Relaxed surfaces of Ti4MnN2 (Cmcm)

Miller indices refer to the conventional cell with roughly a = 3.1 Å, b = 10.2 Å, c = 10.6 Å. A slab's termination, or an adsorbate's site, needn't be the most stable one. Unless it was free, the lattice is the bulk crystal's, which may come from another functional.

A (011) slab (8 Mn, 16 N and 32 Ti atoms, net moment 2.4 μB), relaxed in r2SCAN:
56
Lattice="3.0188 0 0 0 14.9216 0 0 0 30.7368" pbc="T T F"
Ti 0 1.595 7.619
N 0 14.873 8.583
Mn 1.509 3.107 8.706
Ti 0 5.178 8.722
Ti 0 12.986 8.905
N 1.509 6.434 9.287
Ti 1.509 0.364 9.95
Ti 0 7.685 10.052
N 1.509 9.15 10.385
Mn 1.509 12.647 10.69
Ti 0 2.904 10.754
Ti 0 10.519 10.848
Ti 1.509 5.334 11.193
N 0 0.903 11.318
N 1.509 3.42 12.118
Ti 0 13.873 12.206
Mn 0 6.696 12.449
Ti 1.509 8.627 12.371
Ti 1.509 1.433 12.676
N 0 10.025 12.861
Ti 1.509 11.385 13.481
Ti 0 3.906 13.572
N 0 12.791 14.051
Ti 1.509 6.407 14.405
Mn 0 1.206 14.635
Ti 1.509 14.117 14.692
Ti 0 8.89 14.77
N 1.509 4.417 14.966
N 0 6.973 15.771
Ti 1.509 2.5 15.966
Ti 0 12.195 16.045
Mn 1.509 10.184 16.102
Ti 0 4.983 16.331
N 1.509 13.521 16.686
Ti 1.509 7.484 17.165
Ti 0 0.005 17.256
N 1.509 1.365 17.876
Ti 0 9.957 18.061
Mn 1.509 4.694 18.287
Ti 0 2.763 18.366
Ti 1.509 12.439 18.531
N 0 7.97 18.619
N 1.509 10.487 19.419
Ti 0 6.056 19.544
Ti 1.509 0.871 19.889
Ti 1.509 8.487 19.982
Mn 0 13.665 20.047
N 0 2.24 20.352
Ti 1.509 3.705 20.685
Ti 0 11.026 20.786
N 0 4.956 21.449
Ti 1.509 13.326 21.832
Ti 1.509 6.213 22.015
Mn 0 8.283 22.03
N 1.509 11.439 22.154
Ti 1.509 9.795 23.118

A (023) slab (16 Mn, 32 N and 64 Ti atoms, net moment 6.2 μB), relaxed in r2SCAN:
112
Lattice="3.0188 0 0 0 37.6508 0 0 0 26.5105" pbc="T T F"
Ti 1.509 7.371 7.591
Ti 1.509 12.388 7.736
Ti 0 9.909 7.802
Ti 0 31.163 7.801
Ti 1.509 28.642 7.94
Ti 1.509 16.071 8.208
Mn 1.509 4.845 8.337
Mn 0 23.724 8.35
Ti 0 34.84 8.294
N 0 17.407 8.517
Mn 0 14.021 8.615
N 1.509 36.179 8.597
N 0 8.067 8.743
Mn 1.509 32.783 8.704
N 1.509 26.967 8.872
N 1.509 10.73 8.961
Ti 1.509 18.779 9.029
N 0 29.511 9.025
N 0 20.3 9.092
Ti 0 37.55 9.105
N 1.509 1.421 9.167
Ti 1.509 21.678 9.321
Ti 0 2.792 9.388
Ti 1.509 8.905 9.932
Ti 0 6.381 10.036
Ti 1.509 25.305 10.016
Ti 0 27.707 10.043
Ti 0 11.499 10.317
Ti 1.509 30.307 10.397
Ti 0 16.641 10.595
Ti 1.509 14.174 10.654
Ti 0 32.971 10.733
Ti 1.509 35.431 10.677
Ti 1.509 1.271 11.242
Ti 0 20.135 11.165
N 1.509 21.582 11.392
N 0 2.718 11.462
N 1.509 12.298 11.574
Mn 1.509 18.207 11.632
N 0 31.104 11.656
Mn 0 36.998 11.719
Ti 1.509 4.176 11.818
Ti 0 23.034 11.782
Mn 0 9.055 11.921
N 0 14.955 11.891
N 0 5.667 12.03
N 1.509 24.514 12.007
Mn 1.509 27.89 12.025
N 1.509 33.755 11.973
Ti 1.509 7.089 12.394
Ti 0 25.922 12.404
Ti 0 13.097 12.784
Ti 1.509 31.901 12.866
Ti 1.509 10.611 12.966
Ti 0 29.426 13.043
Ti 1.509 15.722 13.215
Ti 0 34.525 13.295
Ti 0 1.986 13.544
Ti 1.509 20.822 13.468
Ti 0 18.347 13.645
Ti 1.509 37.15 13.726
Ti 0 5.507 14.117
Ti 1.509 24.326 14.106
N 1.509 6.93 14.481
N 0 16.492 14.538
Mn 0 22.358 14.485
N 0 25.734 14.504
Mn 1.509 3.542 14.589
N 1.509 35.292 14.62
Ti 0 8.42 14.692
Ti 1.509 27.214 14.729
Mn 1.509 13.249 14.792
N 0 0.299 14.937
N 1.509 19.143 14.854
Mn 0 32.041 14.878
N 1.509 9.878 15.048
N 0 28.665 15.118
Ti 0 11.326 15.268
Ti 1.509 30.112 15.345
Ti 0 14.816 15.833
Ti 1.509 17.276 15.778
Ti 1.509 33.607 15.915
Ti 0 36.073 15.857
Ti 0 19.941 16.113
Ti 1.509 1.098 16.193
Ti 1.509 6.215 16.474
Ti 1.509 22.54 16.467
Ti 0 24.942 16.495
Ti 0 3.691 16.579
Ti 1.509 9.804 17.123
Ti 0 28.569 17.19
N 0 11.175 17.344
Ti 1.509 12.697 17.406
N 1.509 29.948 17.419
N 0 1.866 17.55
N 1.509 20.736 17.486
Ti 0 31.468 17.481
N 0 23.28 17.638
N 1.509 4.53 17.768
Mn 0 17.464 17.806
N 0 14.068 17.914
Mn 1.509 36.227 17.895
N 1.509 32.841 17.994
Mn 0 7.751 18.174
Ti 1.509 15.408 18.217
Mn 1.509 26.523 18.161
Ti 0 34.176 18.302
Ti 0 21.605 18.57
Ti 1.509 2.687 18.708
Ti 1.509 19.084 18.71
Ti 0 0.209 18.774
Ti 0 5.225 18.919

A (001) slab (4 Mn, 8 N and 16 Ti atoms), relaxed in r2SCAN with the first 12 atoms held:
28
Lattice="3.0188 0 0 0 10.2661 0 0 0 23.9884" pbc="T T F"
Ti 0 0 10.057
Ti 1.509 5.133 10.057
N 0 3.753 10.686
N 1.509 8.886 10.686
Ti 1.509 2.4 11.224
Ti 0 7.533 11.224
Mn 0 1.102 12.764
Ti 0 4.35 12.764
Mn 1.509 6.235 12.764
Ti 1.509 9.483 12.764
Ti 1.509 2.4 14.305
Ti 0 7.533 14.305
Mn 1.509 3.66 6.797
Mn 0 8.793 6.797
Ti 1.509 0.715 7.495
Ti 0 5.848 7.495
Ti 0 2.712 8.853
Ti 1.509 7.845 8.853
N 1.509 1.378 9.442
N 0 6.511 9.442
N 0 3.725 14.894
N 1.509 8.858 14.894
Ti 0 0.004 15.357
Ti 1.509 5.137 15.357
N 1.509 1.348 16.122
N 0 6.481 16.122
Ti 0 2.587 16.626
Ti 1.509 7.72 16.626

A (012) slab (12 Mn, 24 N and 48 Ti atoms, net moment 3.7 μB), relaxed in r2SCAN:
84
Lattice="3.0188 0 0 0 23.2128 0 0 0 29.0739" pbc="T T F"
Mn 0 14.587 7.402
N 0 20.211 7.695
Ti 1.509 3.076 8.262
Ti 1.509 6.858 8.298
Ti 0 18.491 8.432
N 0 8.224 8.452
Ti 0 0.627 8.644
Ti 1.509 20.956 8.621
N 0 11.184 8.706
Ti 1.509 9.648 8.806
Ti 1.509 12.578 8.781
Mn 0 4.827 8.909
Ti 1.509 15.926 9.148
N 1.509 1.546 9.681
N 0 22.153 9.737
Mn 1.509 18.87 10.286
Ti 0 7.678 10.6
Ti 0 11.224 10.782
Ti 0 2.491 10.921
Ti 1.509 5.216 10.924
N 1.509 12.669 10.867
Ti 1.509 23.046 10.853
Ti 0 14.119 11.117
N 1.509 15.629 11.149
Ti 0 17.14 11.228
Ti 0 20.533 11.277
Mn 1.509 9.355 11.466
N 1.509 3.459 12.062
N 0 6.143 12.063
Mn 0 0.267 12.804
Ti 1.509 12.185 13.023
Ti 0 4.393 13.156
Ti 1.509 15.736 13.169
Ti 1.509 7.063 13.304
N 0 17.171 13.317
Ti 0 9.737 13.433
Ti 1.509 18.664 13.389
N 0 20.171 13.419
Ti 1.509 1.947 13.637
Ti 1.509 21.614 13.567
Mn 0 13.845 13.94
N 0 7.986 14.515
N 1.509 10.686 14.559
Mn 1.509 4.828 15.134
Ti 0 16.726 15.437
Ti 0 20.271 15.507
Ti 1.509 8.935 15.641
Ti 0 0.008 15.685
N 1.509 21.715 15.655
N 1.509 1.502 15.757
Ti 0 11.61 15.77
Ti 0 2.936 15.905
Ti 1.509 14.28 15.918
Ti 0 6.487 16.051
Mn 1.509 18.405 16.27
N 1.509 12.529 17.011
N 0 15.214 17.012
Mn 0 9.317 17.608
Ti 1.509 1.532 17.846
Ti 1.509 21.352 17.797
N 0 3.044 17.925
Ti 1.509 4.553 17.957
Ti 0 13.457 18.149
N 0 6.004 18.206
Ti 1.509 16.181 18.153
Ti 0 18.839 18.221
Ti 1.509 7.449 18.292
Ti 1.509 10.994 18.474
Mn 0 23.015 18.788
N 1.509 19.733 19.337
N 0 17.126 19.393
Ti 0 2.747 19.926
Mn 1.509 13.846 20.165
Ti 0 6.094 20.293
Ti 0 9.024 20.268
N 1.509 7.489 20.368
Ti 1.509 18.045 20.43
Ti 0 20.929 20.453
Ti 1.509 0.181 20.642
N 1.509 10.449 20.622
Ti 0 11.815 20.776
Ti 0 15.596 20.812
N 1.509 21.674 21.379
Mn 1.509 4.085 21.672
